Relaxed structures: Pnma Ca2GeO4(101) on Pnma SrZnO2(101)

1 cell of Ca2GeO4(101) on 2 of SrZnO2(101), with [010] along [010]; the film is strained by +1.7% and −1.5% in the plane and +0.2% along its normal. The learned potential PET-MAD placed the film on the substrate, for up to three pairs of terminations. DFT then relaxed up to 6 Å on each side of the interface, with the rest of the substrate held and the rest of the film rigid, and the same atoms of each slab alone.

The interface (32 Ca, 16 Ge, 128 O, 32 Sr and 32 Zn atoms), relaxed in r2SCAN+rVV10:
240
Lattice="6.6658 0 0 0 12.7135 0 0 0 51.84" pbc="T T F"
Zn 2.499 7.335 6.556
Zn 5.832 7.335 6.556
O 0.833 8.261 6.938
O 4.165 8.261 6.938
Sr 2.501 0.733 7.092
Sr 5.834 0.733 7.092
O 2.498 5.578 7.118
O 5.83 5.578 7.118
O 0.834 2.609 7.434
O 4.167 2.609 7.434
Zn 2.501 3.741 7.528
Zn 5.833 3.741 7.528
O 0.833 11.755 7.457
O 4.166 11.755 7.457
Sr 2.499 9.907 8.086
Sr 5.832 9.907 8.086
Sr 0.833 6.048 8.902
Sr 4.165 6.048 8.902
Zn 0.834 12.215 9.416
Zn 4.167 12.215 9.416
O 2.5 0.562 9.612
O 5.833 0.562 9.612
O 2.498 4.25 9.588
O 5.83 4.25 9.588
O 2.5 7.744 9.94
O 5.833 7.744 9.94
O 0.832 10.414 10.075
O 4.165 10.414 10.075
Sr 0.833 2.432 10.176
Sr 4.165 2.432 10.176
Zn 0.834 8.497 10.663
Zn 4.167 8.497 10.663
Zn 2.5 4.743 11.46
Zn 5.833 4.743 11.46
Sr 2.5 10.814 11.986
Sr 5.833 10.814 11.986
O 2.5 2.812 12.068
O 5.833 2.812 12.068
O 0.833 5.503 12.208
O 4.166 5.503 12.208
O 0.833 8.905 12.584
O 4.166 8.905 12.584
O 0.833 12.672 12.624
O 4.166 12.672 12.624
Zn 2.5 1.01 12.803
Zn 5.833 1.01 12.803
Sr 2.5 7.107 13.342
Sr 5.833 7.107 13.342
Sr 0.833 3.444 13.967
Sr 4.166 3.444 13.967
Zn 0.833 9.541 14.506
Zn 4.166 9.541 14.506
O 2.5 1.647 14.725
O 5.833 1.647 14.725
O 2.5 10.593 14.685
O 5.833 10.593 14.685
O 2.5 5.049 15.101
O 5.833 5.049 15.101
O 0.833 7.739 15.241
O 4.166 7.739 15.241
Sr 0.833 12.451 15.322
Sr 4.166 12.451 15.322
Zn 0.833 5.808 15.849
Zn 4.166 5.808 15.849
Zn 2.5 2.105 16.615
Zn 5.833 2.105 16.615
Sr 2.5 8.176 17.142
Sr 5.833 8.176 17.142
O 2.5 0.174 17.224
O 5.833 0.174 17.224
O 0.833 2.865 17.364
O 4.166 2.865 17.364
O 0.833 6.267 17.74
O 4.166 6.267 17.74
O 0.833 10.034 17.78
O 4.166 10.034 17.78
Zn 2.5 11.086 17.958
Zn 5.833 11.086 17.958
Sr 2.5 4.469 18.498
Sr 5.833 4.469 18.498
Sr 0.833 0.806 19.122
Sr 4.166 0.806 19.122
Zn 0.833 6.903 19.662
Zn 4.166 6.903 19.662
O 2.5 7.955 19.84
O 5.833 7.955 19.84
O 2.5 11.722 19.88
O 5.833 11.722 19.88
O 2.5 2.411 20.256
O 5.833 2.411 20.256
O 0.833 5.101 20.396
O 4.166 5.101 20.396
Sr 0.833 9.813 20.478
Sr 4.166 9.813 20.478
Zn 0.842 3.171 20.997
Zn 4.158 3.171 20.995
Zn 2.501 12.17 21.755
Zn 5.833 12.153 21.778
Sr 2.5 5.59 22.252
Sr 5.834 5.559 22.302
O 0.845 0.256 22.405
O 4.155 0.257 22.405
O 2.501 10.223 22.37
O 5.833 10.211 22.396
O 0.871 3.684 22.88
O 4.129 3.684 22.877
O 0.829 7.363 23.026
O 4.177 7.362 23.027
Zn 2.505 8.47 23.245
Zn 5.836 8.454 23.242
Sr 5.833 1.826 23.525
Sr 2.499 1.796 23.645
Sr 0.848 10.896 24.266
Sr 4.157 10.893 24.267
Zn 0.876 4.224 24.769
Zn 4.119 4.226 24.761
O 5.834 12.606 25.012
O 2.508 9.064 25.131
O 5.83 5.14 25.185
O 5.839 9.085 25.184
O 2.5 5.215 25.256
O 2.5 12.536 25.259
O 0.728 2.444 25.531
O 4.259 2.44 25.519
Sr 0.896 7.23 25.698
Sr 4.13 7.225 25.706
Zn 0.82 0.575 26.027
Zn 4.181 0.571 26.025
Ca 5.81 3.215 26.933
Ca 5.845 9.674 27.295
O 0.524 11.819 27.381
O 4.486 11.825 27.383
O 5.856 7.162 27.471
O 2.515 6.881 27.641
Ca 2.508 4.529 27.74
Ca 2.507 11.012 28.044
O 5.847 1.484 28.332
O 2.521 2.343 28.256
Ge 5.84 12.473 28.321
Ge 5.856 5.98 28.732
O 1.104 9.178 28.699
O 3.921 9.178 28.694
O 4.553 4.765 28.816
O 0.524 4.809 28.91
Ge 2.513 8.088 28.911
Ge 2.513 1.532 29.751
O 2.509 12.445 29.782
O 5.841 11.657 29.872
Ca 5.847 2.881 30.14
Ca 5.841 9.159 30.199
O 5.83 6.88 30.276
O 2.513 7.339 30.534
O 1.117 1.853 30.84
O 3.907 1.851 30.843
Ca 0.878 5.829 31.298
Ca 4.145 5.844 31.329
Ca 0.849 12.235 31.364
Ca 4.166 12.234 31.366
O 0.573 9.853 31.943
O 4.442 9.85 31.941
O 5.839 4.346 32.01
O 2.506 4.75 32.51
Ca 2.506 2.433 32.696
Ca 2.508 8.797 32.656
Ge 5.84 10.243 32.947
O 2.506 12.685 32.92
O 5.839 12.026 32.96
O 1.108 6.928 33.474
O 3.904 6.928 33.474
Ge 5.839 3.583 33.592
Ge 2.506 5.914 33.868
O 0.571 2.569 33.986
O 4.443 2.566 33.983
O 5.838 9.527 34.539
O 2.507 10.185 34.499
Ge 2.506 11.967 34.512
Ca 5.839 0.698 34.802
Ca 5.839 7.062 34.763
O 5.838 4.745 34.951
O 2.507 5.168 35.447
O 1.109 12.321 35.546
O 3.903 12.323 35.547
Ca 0.84 3.632 36.11
Ca 4.172 3.631 36.11
Ca 0.84 9.987 36.11
Ca 4.173 9.989 36.111
O 0.572 7.66 36.676
O 4.443 7.657 36.676
O 5.839 2.101 36.778
O 2.506 2.52 37.273
Ca 2.508 6.567 37.419
Ca 2.506 0.202 37.459
Ge 5.84 8.013 37.711
O 5.839 9.795 37.723
O 2.506 10.455 37.684
O 1.108 4.698 38.238
O 3.904 4.697 38.238
Ge 5.839 1.353 38.355
Ge 2.506 3.684 38.631
O 0.571 0.339 38.75
O 4.443 0.336 38.747
O 5.838 7.296 39.303
O 2.507 7.954 39.262
Ge 2.506 9.737 39.275
Ca 5.839 4.832 39.526
Ca 5.839 11.181 39.565
O 5.838 2.515 39.714
O 2.497 2.955 40.208
O 1.107 10.078 40.311
O 3.906 10.106 40.295
Ca 4.135 1.443 40.832
Ca 0.85 1.451 40.853
Ca 0.911 7.696 40.915
Ca 4.187 7.773 40.889
O 0.527 5.336 41.36
O 4.363 5.44 41.4
O 5.812 0.053 41.615
O 2.491 0.316 42.028
Ca 2.515 10.701 42.179
Ca 2.446 4.452 42.37
Ge 5.796 5.653 42.39
O 2.6 8.278 42.51
O 5.931 7.435 42.55
O 1.134 2.541 42.972
O 3.89 2.517 42.957
Ge 5.776 11.996 43.185
Ge 2.513 1.485 43.379
O 0.53 10.914 43.425
O 4.44 10.898 43.407
O 5.772 4.835 43.926
Ca 5.833 2.546 44.028
Ca 5.75 9.141 43.973
O 1.983 5.98 44.129
Ge 2.584 7.653 44.204
O 6.056 0.36 44.562
O 4.174 7.835 44.935
O 2.506 0.82 44.958
O 1.144 8.409 45.023
Ca 0.002 6.475 45.108
Ca 1.192 11.923 45.278

The strained slab of Pnma Ca2GeO4(101) alone (32 Ca, 16 Ge and 64 O atoms), relaxed in r2SCAN+rVV10:
112
Lattice="6.6658 0 0 0 12.7135 0 0 0 32" pbc="T T F"
Ca 4.533 8.047 6.853
Ca 3.373 0.804 7.024
O 5.836 6.422 7.145
O 4.475 11.572 7.095
O 0.819 12.116 7.158
O 2.731 6.9 7.556
Ge 5.916 12.317 7.918
O 5.335 1.284 7.995
Ca 2.5 4.709 8.081
Ca 2.395 10.834 8.117
O 2.447 2.426 8.184
Ge 5.846 5.773 8.734
O 1.102 9.073 8.702
O 3.857 9.064 8.691
Ge 2.438 7.977 8.931
O 4.467 4.718 9.14
O 0.56 4.741 9.153
O 5.936 11.695 9.609
O 2.595 12.538 9.551
Ge 2.457 1.605 9.719
Ca 5.778 2.814 9.755
Ca 5.849 9.273 9.934
O 5.822 6.948 10.078
O 2.477 7.21 10.503
O 1.026 1.82 10.711
O 3.855 1.922 10.749
Ca 0.852 12.205 11.228
Ca 4.239 12.272 11.192
Ca 0.802 5.818 11.279
Ca 4.18 5.815 11.257
O 0.575 9.872 11.818
O 4.44 9.895 11.801
O 5.828 4.31 11.901
O 2.505 4.748 12.398
Ca 2.506 8.795 12.544
Ca 2.505 2.43 12.583
Ge 5.838 10.241 12.835
O 5.838 12.023 12.847
O 2.505 12.683 12.808
O 1.107 6.926 13.362
O 3.902 6.926 13.362
Ge 5.838 3.581 13.48
Ge 2.505 5.912 13.755
O 0.57 2.567 13.874
O 4.441 2.564 13.871
O 5.837 9.524 14.427
O 2.506 10.182 14.386
Ge 2.505 11.965 14.399
Ca 5.838 0.696 14.69
Ca 5.838 7.06 14.651
O 5.837 4.743 14.839
O 2.505 5.166 15.335
O 1.107 12.319 15.434
O 3.902 12.32 15.435
Ca 0.839 3.63 15.998
Ca 4.171 3.629 15.998
Ca 0.839 9.985 15.998
Ca 4.172 9.987 15.999
O 0.571 7.658 16.564
O 4.442 7.655 16.564
O 5.838 2.099 16.665
O 2.505 2.518 17.161
Ca 2.505 0.2 17.347
Ca 2.506 6.564 17.307
Ge 5.838 8.011 17.598
O 5.838 9.793 17.611
O 2.505 10.453 17.571
O 1.107 4.696 18.126
O 3.902 4.695 18.126
Ge 5.838 1.351 18.243
Ge 2.505 3.682 18.519
O 0.57 0.336 18.637
O 4.441 0.333 18.635
O 2.506 7.952 19.15
O 5.837 7.294 19.19
Ge 2.505 9.735 19.163
Ca 5.838 4.829 19.414
Ca 5.838 11.179 19.453
O 5.837 2.513 19.602
O 2.496 2.953 20.096
O 1.106 10.076 20.198
O 3.905 10.104 20.182
Ca 0.849 1.448 20.741
Ca 4.134 1.441 20.72
Ca 0.909 7.694 20.803
Ca 4.186 7.771 20.777
O 0.526 5.334 21.248
O 4.362 5.438 21.288
O 5.811 0.051 21.503
O 2.49 0.314 21.916
Ca 2.514 10.699 22.067
Ca 2.445 4.45 22.258
Ge 5.795 5.651 22.277
O 5.93 7.432 22.438
O 2.598 8.276 22.398
O 3.889 2.514 22.845
O 1.132 2.539 22.86
Ge 5.775 11.994 23.073
Ge 2.512 1.483 23.266
O 0.529 10.912 23.313
O 4.439 10.896 23.295
O 5.771 4.833 23.814
Ca 5.832 2.544 23.915
Ca 5.749 9.139 23.861
O 1.982 5.978 24.017
Ge 2.583 7.651 24.092
O 6.055 0.358 24.45
O 2.505 0.818 24.846
O 4.173 7.833 24.823
O 1.143 8.407 24.911
Ca 0.001 6.473 24.995
Ca 1.191 11.921 25.166

The interface (32 Ca, 16 Ge, 128 O, 32 Sr and 32 Zn atoms), relaxed in r2SCAN+rVV10:
240
Lattice="6.6658 0 0 0 12.7135 0 0 0 53.76" pbc="T T F"
Sr 0.834 8.679 7.428
Sr 4.166 8.679 7.428
Zn 0.835 2.182 7.577
Zn 4.168 2.182 7.577
O 2.501 3.225 7.601
O 5.834 3.225 7.601
O 2.498 6.949 7.637
O 5.832 6.949 7.637
Sr 0.833 5.063 8.178
Sr 4.166 5.063 8.178
O 2.498 10.3 8.161
O 5.831 10.3 8.161
O 0.831 0.495 8.284
O 4.163 0.495 8.284
Zn 0.832 11.342 8.578
Zn 4.165 11.342 8.578
Zn 2.499 7.295 9.58
Zn 5.832 7.295 9.58
Sr 2.498 0.746 10.071
Sr 5.831 0.746 10.071
O 2.497 5.438 10.124
O 5.83 5.438 10.124
O 0.833 8.13 10.163
O 4.166 8.13 10.163
O 0.832 11.559 10.614
O 4.165 11.559 10.614
O 0.834 2.646 10.699
O 4.167 2.646 10.699
Zn 2.501 3.643 10.835
Zn 5.834 3.643 10.835
Sr 2.499 9.82 11.286
Sr 5.832 9.82 11.286
Sr 0.833 6.057 12.04
Sr 4.166 6.057 12.04
Zn 0.833 12.179 12.538
Zn 4.166 12.179 12.538
O 2.5 0.517 12.716
O 5.833 0.517 12.716
O 2.5 4.284 12.757
O 5.833 4.284 12.757
O 2.5 7.686 13.132
O 5.833 7.686 13.132
O 0.833 10.377 13.272
O 4.166 10.377 13.272
Sr 0.833 2.375 13.354
Sr 4.166 2.375 13.354
Zn 0.833 8.446 13.881
Zn 4.166 8.446 13.881
Zn 2.5 4.743 14.647
Zn 5.833 4.743 14.647
Sr 2.5 10.814 15.174
Sr 5.833 10.814 15.174
O 2.5 2.812 15.256
O 5.833 2.812 15.256
O 0.833 5.503 15.396
O 4.166 5.503 15.396
O 0.833 8.905 15.772
O 4.166 8.905 15.772
O 0.833 12.672 15.812
O 4.166 12.672 15.812
Zn 2.5 1.01 15.99
Zn 5.833 1.01 15.99
Sr 2.5 7.107 16.529
Sr 5.833 7.107 16.529
Sr 0.833 3.444 17.154
Sr 4.166 3.444 17.154
Zn 0.833 9.541 17.694
Zn 4.166 9.541 17.694
O 2.5 1.647 17.912
O 5.833 1.647 17.912
O 2.5 10.593 17.872
O 5.833 10.593 17.872
O 2.5 5.049 18.288
O 5.833 5.049 18.288
O 0.833 7.739 18.428
O 4.166 7.739 18.428
Sr 0.833 12.451 18.51
Sr 4.166 12.451 18.51
Zn 0.833 5.808 19.036
Zn 4.166 5.808 19.036
Zn 2.5 2.105 19.803
Zn 5.833 2.105 19.803
Sr 2.5 8.176 20.329
Sr 5.833 8.176 20.329
O 2.5 0.174 20.411
O 5.833 0.174 20.411
O 0.833 2.865 20.551
O 4.166 2.865 20.551
O 0.833 6.267 20.927
O 4.166 6.267 20.927
O 0.833 10.034 20.967
O 4.166 10.034 20.967
Zn 2.5 11.086 21.145
Zn 5.833 11.086 21.145
Sr 2.505 4.475 21.628
Sr 5.837 4.464 21.626
Sr 4.165 0.774 22.333
Sr 0.83 0.725 22.477
Zn 0.838 6.942 22.766
Zn 4.167 6.944 22.771
O 5.83 7.93 23.044
O 2.502 7.933 23.068
O 5.805 11.632 23.12
O 2.518 11.652 23.117
O 2.524 2.433 23.451
O 5.81 2.473 23.459
O 0.88 5.16 23.461
O 4.165 5.194 23.541
Sr 4.12 9.803 23.697
Sr 0.819 9.708 23.826
Zn 0.864 3.296 24.075
Zn 4.14 3.326 24.106
Zn 5.872 11.939 25.069
Zn 2.46 12.044 25.091
O 0.818 0.337 25.31
Sr 5.925 5.619 25.277
Sr 2.49 5.856 25.455
O 5.687 9.997 25.637
O 2.48 10.194 25.748
O 4.179 0.037 25.85
O 0.822 3.815 25.925
O 4.166 3.79 25.993
Sr 5.863 1.893 26.289
O 0.788 7.53 26.252
Sr 2.429 2.117 26.438
Zn 5.631 8.195 26.677
O 4.33 6.781 26.924
Zn 1.361 9.292 27.044
Ca 4.28 10.762 27.322
Ca 4.594 4.62 28.048
O 0.863 1.768 28.314
O 6.181 9.31 28.265
O 4.663 2.149 28.424
O 2.663 9.554 28.615
Ca 2.897 7.301 29.001
Ge 6.22 2.419 29.313
O 2.869 5.029 29.324
Ca 2.813 0.925 29.383
O 6.265 4.163 29.408
O 4.158 11.694 29.531
Ge 6.204 8.541 29.85
O 1.462 11.885 29.934
Ge 2.734 10.709 29.999
O 0.927 7.514 30.225
O 4.82 7.485 30.201
O 6.152 1.669 30.894
O 2.804 2.461 30.908
Ge 2.811 4.249 30.867
Ca 6.119 11.971 30.981
Ca 6.218 5.641 31.106
O 6.169 9.677 31.215
O 2.862 9.953 31.579
O 1.433 4.592 31.915
O 4.231 4.594 31.878
Ca 1.141 2.228 32.449
Ca 4.514 2.275 32.442
Ca 1.172 8.578 32.39
Ca 4.502 8.556 32.382
O 0.887 12.59 32.985
O 4.755 12.603 32.963
O 6.17 7.069 33.07
O 2.824 7.475 33.559
Ca 2.824 5.157 33.745
Ca 2.825 11.522 33.705
Ge 6.157 0.255 33.996
O 6.156 2.037 34.009
O 2.824 2.696 33.969
O 1.425 9.653 34.524
O 4.221 9.652 34.524
Ge 6.156 6.308 34.641
Ge 2.823 8.639 34.917
O 0.888 5.294 35.035
O 4.76 5.291 35.033
O 2.824 0.196 35.548
Ge 2.823 1.978 35.561
O 6.155 12.251 35.588
Ca 6.156 9.787 35.812
Ca 6.156 3.423 35.851
O 6.155 7.47 36
O 2.824 7.893 36.496
O 1.426 2.333 36.596
O 4.22 2.334 36.596
Ca 4.49 0.001 37.16
Ca 1.158 6.357 37.16
Ca 4.489 6.356 37.159
Ca 1.157 12.712 37.16
O 0.889 10.385 37.725
O 4.761 10.382 37.725
O 6.157 4.826 37.827
O 2.824 5.245 38.323
Ca 2.824 2.927 38.508
Ca 2.825 9.291 38.469
O 2.824 0.466 38.733
Ge 6.157 10.738 38.76
O 6.156 12.52 38.772
O 1.425 7.423 39.287
O 4.221 7.422 39.287
Ge 6.156 4.078 39.405
Ge 2.823 6.409 39.681
O 0.888 3.063 39.799
O 4.76 3.06 39.796
O 2.824 10.679 40.311
Ge 2.823 12.462 40.324
O 6.155 10.021 40.352
Ca 6.156 1.192 40.615
Ca 6.156 7.556 40.576
O 6.155 5.239 40.764
O 4.223 0.117 41.344
O 2.814 5.68 41.257
O 1.424 0.09 41.36
Ca 1.168 4.176 41.903
Ca 4.452 4.168 41.881
Ca 4.504 10.498 41.938
Ca 1.228 10.421 41.965
O 0.844 8.061 42.41
O 4.68 8.165 42.449
O 6.129 2.778 42.664
O 2.808 3.041 43.078
Ca 2.832 0.713 43.228
Ca 2.764 7.177 43.419
Ge 6.113 8.378 43.439
O 6.248 10.159 43.599
O 2.917 11.003 43.559
O 4.207 5.241 44.006
O 1.451 5.266 44.022
Ge 6.093 2.008 44.234
Ge 2.83 4.21 44.428
O 0.847 0.926 44.474
O 4.757 0.91 44.457
O 6.089 7.56 44.975
Ca 6.068 11.866 45.023
Ca 6.151 5.271 45.077
O 2.3 8.705 45.178
Ge 2.902 10.377 45.254
O 6.373 3.085 45.612
O 2.823 3.545 46.008
O 4.491 10.56 45.984
O 1.462 11.134 46.072
Ca 0.319 9.2 46.157
Ca 1.509 1.935 46.328
